Relaxed structures: Cmmm BiTi8O7(010) on P-6m2 TaN(10-11)

1 cell of BiTi8O7(010) on 2 of TaN(10-11), with [001] along [1-210]; the film is strained by −1.5% and −2.7% in the plane and +1.7% along its normal. The learned potential PET-MAD placed the film on the substrate, for up to three pairs of terminations. DFT then relaxed up to 6 Å on each side of the interface, with the rest of the substrate held and the rest of the film rigid, and the same atoms of each slab alone.

The interface (2 Bi, 14 N, 14 O, 14 Ta and 16 Ti atoms), relaxed in r2SCAN+rVV10:
60
Lattice="2.9305 0 0 0 7.6785 0 0 0 43.2" pbc="T T F"
N 2.93 2.987 7.1
N 1.465 6.826 7.1
Ta 1.47 1.493 7.347
Ta 0.005 5.332 7.347
N 0.001 0.914 8.925
N 1.466 4.753 8.925
Ta 0.001 3.108 9.224
Ta 1.467 6.948 9.224
N 1.465 2.589 10.845
N 0 6.428 10.845
Ta 0.001 0.962 11.132
Ta 1.466 4.801 11.132
N 1.465 0.446 12.716
N 0 4.285 12.716
Ta 1.465 2.646 13.033
Ta 0 6.485 13.033
N 0 2.128 14.623
N 1.465 5.967 14.617
Ta 1.465 0.487 14.937
Ta 2.93 4.323 14.933
N 1.465 3.812 16.529
N 2.93 7.655 16.534
Ta 1.465 6.004 16.841
Ta 2.93 2.17 16.859
N 2.93 5.499 18.335
N 1.465 1.713 18.362
Ta 1.465 3.87 18.749
Ta 2.93 0.004 18.759
O 2.929 3.61 20.409
O 2.929 0.8 20.639
Ti 1.464 4.638 21.55
O 2.929 6.031 21.633
Ti 1.464 7.449 21.552
Ti 2.929 2.224 21.973
Ti 2.929 6.052 23.654
O 2.929 2.221 23.989
Ti 1.464 0.812 24.128
Ti 1.464 3.622 24.143
O 2.929 4.699 25.061
O 2.929 7.417 25.053
Bi 1.464 2.213 27.072
Ti 0.002 4.711 27.077
O 1.464 6.052 27.073
Ti 2.926 7.392 27.069
O 0 4.694 29.089
O 2.928 7.409 29.086
Ti 1.464 0.775 29.996
Ti 1.464 3.649 30.002
O 2.93 2.212 30.123
Ti 2.929 6.053 30.549
Ti 2.929 2.208 32.112
O 2.928 6.05 32.549
Ti 1.464 4.627 32.643
Ti 1.464 7.471 32.647
O 0 0.851 33.571
O 2.928 3.569 33.567
Ti 2.928 0.82 35.462
Ti 2.925 3.58 35.456
O 1.461 2.203 35.763
Bi 1.466 6.04 36.137

The strained slab of Cmmm BiTi8O7(010) alone (2 Bi, 14 O and 16 Ti atoms), relaxed in r2SCAN+rVV10:
32
Lattice="2.9305 0 0 0 7.6785 0 0 0 28.8" pbc="T T F"
O 2.921 0.773 6.715
O 2.921 3.571 6.716
Ti 1.456 4.553 7.518
O 2.921 6.011 7.508
Ti 1.456 7.47 7.518
Ti 2.922 2.172 8.011
Ti 2.922 6.011 9.566
O 2.922 2.172 10.021
Ti 1.457 0.749 10.148
Ti 1.457 3.595 10.15
O 2.923 4.678 11.034
O 2.922 7.344 11.032
Bi 1.46 2.172 13.05
Ti 2.922 7.352 13.047
Ti 2.928 4.671 13.055
O 1.46 6.012 13.052
O 2.926 4.654 15.067
O 2.924 7.368 15.064
Ti 1.46 0.735 15.974
Ti 1.46 3.609 15.98
O 2.926 2.172 16.101
Ti 2.925 6.013 16.527
Ti 2.925 2.167 18.09
O 2.924 6.009 18.527
Ti 1.46 4.586 18.621
Ti 1.46 7.43 18.625
O 2.927 0.81 19.549
O 2.924 3.529 19.545
Ti 2.924 0.779 21.44
Ti 2.921 3.54 21.434
O 1.457 2.162 21.741
Bi 1.462 5.999 22.115

The interface (2 Bi, 14 N, 14 O, 14 Ta and 16 Ti atoms), relaxed in r2SCAN+rVV10:
60
Lattice="2.9305 0 0 0 7.6785 0 0 0 43.2" pbc="T T F"
N 2.93 2.987 7.32
N 1.465 6.826 7.32
Ta 1.47 1.493 7.567
Ta 0.005 5.332 7.567
N 0.001 0.914 9.145
N 1.466 4.753 9.145
Ta 0.001 3.108 9.444
Ta 1.467 6.948 9.444
N 1.465 2.589 11.066
N 0 6.428 11.066
Ta 0.001 0.962 11.352
Ta 1.466 4.801 11.352
N 1.465 0.446 12.936
N 0 4.285 12.936
Ta 1.465 2.646 13.254
Ta 0 6.485 13.254
N 0 2.122 14.849
N 1.465 5.969 14.84
Ta 0 4.325 15.149
Ta 1.465 0.491 15.16
N 1.465 3.807 16.71
N 0 7.652 16.745
Ta 0 2.169 17.078
Ta 1.465 5.996 17.063
N 0 5.484 18.655
N 1.465 1.684 18.764
Ta 1.466 3.852 18.92
Ta 0 7.653 18.923
Ti 0.001 2.143 20.745
Ti 0.001 4.916 20.906
O 1.466 3.476 21.096
Bi 1.466 7.343 21.375
O 0.001 2.142 23.051
O 0.001 4.887 23.078
Ti 1.466 1.13 23.962
Ti 1.466 5.913 23.99
O 0.001 7.359 24.128
Ti 0.001 3.513 24.484
Ti 0.001 7.36 26.081
O 0.001 3.523 26.506
Ti 1.466 2.083 26.629
Ti 1.466 4.964 26.632
O 2.929 1.042 27.542
O 0.002 6.004 27.546
Ti 2.928 1.025 29.555
Bi 1.466 3.523 29.557
Ti 0.003 6.022 29.562
O 1.466 7.363 29.559
O 0.004 1.061 31.563
O 0.005 5.994 31.566
Ti 1.47 2.105 32.497
Ti 1.47 4.95 32.5
O 0.003 3.528 32.623
Ti 0.002 7.368 32.981
Ti 0.003 3.529 34.655
O 0.003 7.367 34.98
Ti 1.471 1.153 35.078
Ti 1.468 5.902 35.08
O 0.005 2.082 35.92
O 0.002 4.971 35.922

The strained slab of Cmmm BiTi8O7(010) alone (2 Bi, 14 O and 16 Ti atoms), relaxed in r2SCAN+rVV10:
32
Lattice="2.9305 0 0 0 7.6785 0 0 0 28.8" pbc="T T F"
Bi 1.47 7.464 6.974
O 1.47 3.624 7.099
Ti 0.005 2.237 7.359
Ti 0.005 5.011 7.36
O 0.005 2.313 9.286
O 0.005 4.936 9.285
Ti 1.47 1.203 10.135
Ti 1.47 6.046 10.135
O 0.005 7.464 10.224
Ti 0.005 3.625 10.732
Ti 0.005 7.462 12.272
O 0.005 3.625 12.697
Ti 1.471 2.184 12.82
Ti 1.47 5.065 12.823
O 0.003 1.143 13.733
O 0.007 6.105 13.737
Ti 0.002 1.126 15.746
Bi 1.47 3.625 15.748
O 1.47 7.465 15.75
Ti 0.007 6.124 15.753
O 0.008 1.163 17.754
O 0.009 6.096 17.757
Ti 1.474 2.207 18.688
Ti 1.474 5.052 18.691
O 0.007 3.63 18.814
Ti 0.006 7.469 19.172
Ti 0.007 3.631 20.846
O 0.007 7.469 21.171
Ti 1.475 1.255 21.269
Ti 1.472 6.004 21.27
O 0.009 2.183 22.111
O 0.006 5.072 22.113
